Relaxed surfaces of TeLi2 (Fm-3m)

Miller indices refer to the conventional cell with roughly a = 6.5 Å. A slab's termination, or an adsorbate's site, needn't be the most stable one. Unless it was free, the lattice is the bulk crystal's, which may come from another functional.

A (111) slab (8 Li and 4 Te atoms), relaxed in r2SCAN+rVV10:
12
Lattice="4.5826 0 0 -2.2913 3.9687 0 0 0 27.356" pbc="T T F"
Li 2.291 1.323 7.371
Te 0 0 8.027
Li 0 2.646 9.025
Li 0 0 10.846
Te 0 2.646 11.809
Li 2.291 1.323 12.739
Li 0 2.646 14.617
Te 2.291 1.323 15.547
Li 0 0 16.51
Li 2.291 1.323 18.331
Te 0 0 19.329
Li 0 2.646 19.985

A (110) slab (28 Li and 14 Te atoms), relaxed in r2SCAN+rVV10:
42
Lattice="4.5826 0 0 0 12.9617 0 0 0 30.2993" pbc="T T F"
Te 0 6.479 7.107
Li 2.291 4.993 7.267
Li 2.291 7.967 7.265
Te 2.291 3.236 9.403
Li 0 4.931 9.397
Li 0 8.032 9.395
Te 2.291 9.726 9.397
Li 0 1.853 9.627
Li 0 11.109 9.624
Te 0 0 11.67
Li 2.291 1.64 11.707
Li 2.291 4.862 11.691
Te 0 6.481 11.741
Li 2.291 8.105 11.689
Li 2.291 11.318 11.705
Li 0 1.623 14.007
Te 2.291 3.23 14.009
Li 0 4.862 13.999
Li 0 8.1 14.003
Te 2.291 9.733 14.002
Li 0 11.339 14.011
Te 0 0.011 16.291
Li 2.291 1.617 16.293
Li 2.291 4.863 16.289
Te 0 6.469 16.298
Li 2.291 8.102 16.296
Li 2.291 11.341 16.3
Li 0 1.6 18.592
Te 2.291 3.24 18.629
Li 0 4.884 18.594
Li 0 8.097 18.61
Te 2.291 9.721 18.559
Li 0 11.34 18.608
Li 2.291 1.388 20.673
Li 2.291 5.093 20.675
Te 0 0.004 20.896
Te 0 6.476 20.902
Li 2.291 8.17 20.904
Li 2.291 11.272 20.902
Li 0 8.235 23.035
Li 0 11.209 23.032
Te 2.291 9.723 23.192

A (331) slab (20 Li and 10 Te atoms), relaxed in r2SCAN+rVV10:
30
Lattice="4.5826 0 0 2.2913 9.9877 0 0 0 28.3847" pbc="T T F"
Li 2.291 1.539 7.272
Te 4.583 0.03 7.466
Li 4.583 8.682 7.993
Li 4.583 5.1 8.876
Te 2.291 3.691 8.977
Li 4.583 2.051 9.359
Li 2.291 8.982 10.055
Te 4.583 7.359 10.435
Li 2.291 5.788 10.851
Li 2.291 2.629 11.571
Te 4.583 1.042 11.979
Li 4.583 9.466 12.338
Li 4.583 6.309 13.075
Te 2.291 4.74 13.447
Li 4.583 3.154 13.814
Li 0 0 14.571
Te 4.583 8.401 14.937
Li 2.291 6.832 15.31
Li 2.291 3.675 16.047
Te 4.583 2.112 16.406
Li 2.291 0.525 16.813
Li 4.583 7.353 17.533
Te 2.291 5.782 17.95
Li 4.583 4.159 18.33
Li 4.583 1.103 19.026
Te 4.583 9.451 19.407
Li 2.291 8.042 19.509
Li 2.291 4.459 20.391
Te 4.583 3.124 20.919
Li 2.291 1.615 21.113
